Relaxed surfaces of Y6GaS3Te2 (C2/m)

Miller indices refer to the conventional cell with roughly a = 7.2 Å, b = 12.4 Å, c = 7.0 Å, beta = 109.9°. A slab's termination, or an adsorbate's site, needn't be the most stable one. Unless it was free, the lattice is the bulk crystal's, which may come from another functional.

A (10-1) slab (4 Ga, 12 S, 8 Te and 24 Y atoms), relaxed in r2SCAN+rVV10:
48
Lattice="8.1921 0 0 0 12.3137 0 0 0 24.3061" pbc="T T F"
Te 8.17 4.118 7.432
Te 8.17 8.196 7.432
Ga 8.146 0 7.74
Y 6.053 1.925 7.844
S 4.016 4.057 7.755
S 4.016 8.257 7.755
Y 6.053 10.389 7.844
S 4.03 0 7.88
Y 5.897 6.157 7.985
Y 2.041 1.941 8.087
Y 2.167 6.157 8.112
Y 2.041 10.373 8.087
Y 3.947 4.256 10.556
Y 3.947 8.058 10.556
Y 0.158 0 10.705
Y 0.032 4.227 10.718
Ga 6.113 6.157 10.711
Y 0.032 8.087 10.718
Y 3.808 0 10.784
Te 6.073 2.045 10.752
S 1.993 2.141 10.772
S 1.977 6.157 10.815
S 1.993 10.173 10.772
Te 6.073 10.268 10.752
S 8.157 0 13.491
S 8.141 4.016 13.535
Y 6.326 6.157 13.522
S 8.141 8.297 13.535
Ga 4.021 0 13.596
Y 1.91 1.93 13.588
Te 4.061 4.112 13.554
Y 1.784 6.157 13.601
Te 4.061 8.202 13.554
Y 1.91 10.384 13.588
Y 6.188 1.901 13.75
Y 6.188 10.413 13.75
Y 7.968 0 16.194
Y 8.094 4.216 16.219
Y 8.094 8.098 16.219
Y 4.237 0 16.321
S 6.105 6.157 16.426
Y 4.082 4.232 16.463
Y 4.082 8.082 16.463
S 6.118 2.1 16.551
Ga 1.988 6.157 16.567
S 6.118 10.214 16.551
Te 1.965 2.039 16.874
Te 1.965 10.275 16.874

A (131) slab (4 Ga, 12 S, 8 Te and 24 Y atoms), relaxed in r2SCAN+rVV10:
48
Lattice="9.1462 0 0 3.5917 11.0435 0 0 0 24.3143" pbc="T T F"
Te 6.358 10.143 7.449
Te 0.922 2.768 7.453
Ga 8.185 6.451 7.718
S 6.353 0.947 7.787
Y 7.19 3.802 7.835
Y 5.449 7.215 7.835
S 2.713 8.256 7.783
S 4.485 4.583 7.859
Y 12.553 10.958 8.002
Y 3.787 1.913 8.12
Y 10.921 5.658 8.09
Y 9.183 9.12 8.093
Y 6.36 0.75 10.58
Y 11.675 8.37 10.597
Ga 9.143 0.003 10.725
Te 7.283 3.674 10.74
Y 8.367 6.531 10.661
Te 5.418 7.346 10.739
Y 6.347 10.263 10.743
S 3.695 1.813 10.776
Y 1.023 2.683 10.765
Y 4.339 4.487 10.758
S 10.932 5.505 10.771
S 9 9.212 10.818
Y 3.509 1.896 13.549
S 9.983 2.767 13.538
S 8.269 6.411 13.497
S 6.337 10.118 13.543
Y 0.192 0.093 13.556
Te 6.395 0.906 13.575
Ga 4.535 4.577 13.589
Y 1.777 5.361 13.571
Te 2.706 8.277 13.576
Y 7.318 3.829 13.734
Y 5.594 7.254 13.718
Y 8.903 9.092 13.654
Y 9.891 2.666 16.195
Y 8.087 6.504 16.221
Y 6.349 9.966 16.224
Y 4.717 4.665 16.312
Y 6.488 0.778 16.48
S 7.325 3.632 16.528
S 5.41 7.368 16.531
Y 11.82 8.408 16.479
S 3.638 11.04 16.456
Ga 9.085 9.172 16.596
Te 3.61 1.812 16.861
Te 10.912 5.481 16.866

A (010) slab (2 Ga, 6 S, 4 Te and 12 Y atoms), relaxed in r2SCAN+rVV10:
24
Lattice="7.0651 0 0 2.3973 6.7321 0 0 0 25.76" pbc="T T F"
Te 1.199 3.366 7.439
S 3.533 0 7.813
Y 5.776 1.615 8.048
Y 3.686 5.117 8.048
Y 2.409 1.56 9.746
Y 7.054 5.172 9.746
Ga 0 0 9.841
S 4.731 3.366 9.817
Y 5.714 1.674 11.77
Y 3.748 5.058 11.77
S 3.533 0 11.881
Te 1.199 3.366 11.86
Te 0 0 13.9
S 4.731 3.366 13.879
Y 2.55 1.692 13.99
Y 6.913 5.04 13.99
S 3.533 0 15.943
Ga 1.199 3.366 15.919
Y 5.855 1.806 16.015
Y 3.607 4.926 16.015
Y 2.487 1.751 17.712
Y 6.975 4.982 17.712
S 4.731 3.366 17.947
Te 0 0 18.321

A (11-1) slab (2 Ga, 6 S, 4 Te and 12 Y atoms), relaxed in r2SCAN+rVV10:
24
Lattice="7.1186 0 0 2.3974 7.8335 0 0 0 25.7029" pbc="T T F"
Y 7.37 3.919 7.955
Te 2.487 5.73 8.185
S 1.441 1.68 8.596
Y 3.676 3.075 9.451
Y 4.795 7.108 9.641
Ga 5.962 4.557 10.173
S 4.674 0.65 10.307
Y 7.028 1.927 10.912
Y 8.207 6.116 11.11
Te 2.353 3.477 12.039
S 3.464 7.415 11.968
Y 4.823 5.129 12.813
Y 3.448 0.76 12.889
Te 5.918 2.412 13.664
S 7.204 6.307 13.735
Y 2.462 7.606 14.592
Y 1.243 3.962 14.791
S 3.597 5.239 15.396
Ga 2.309 1.331 15.529
Y 5.874 6.615 16.062
Y 4.595 2.814 16.252
S 6.83 4.209 17.107
Te 5.784 0.159 17.517
Y 0.9 1.97 17.748
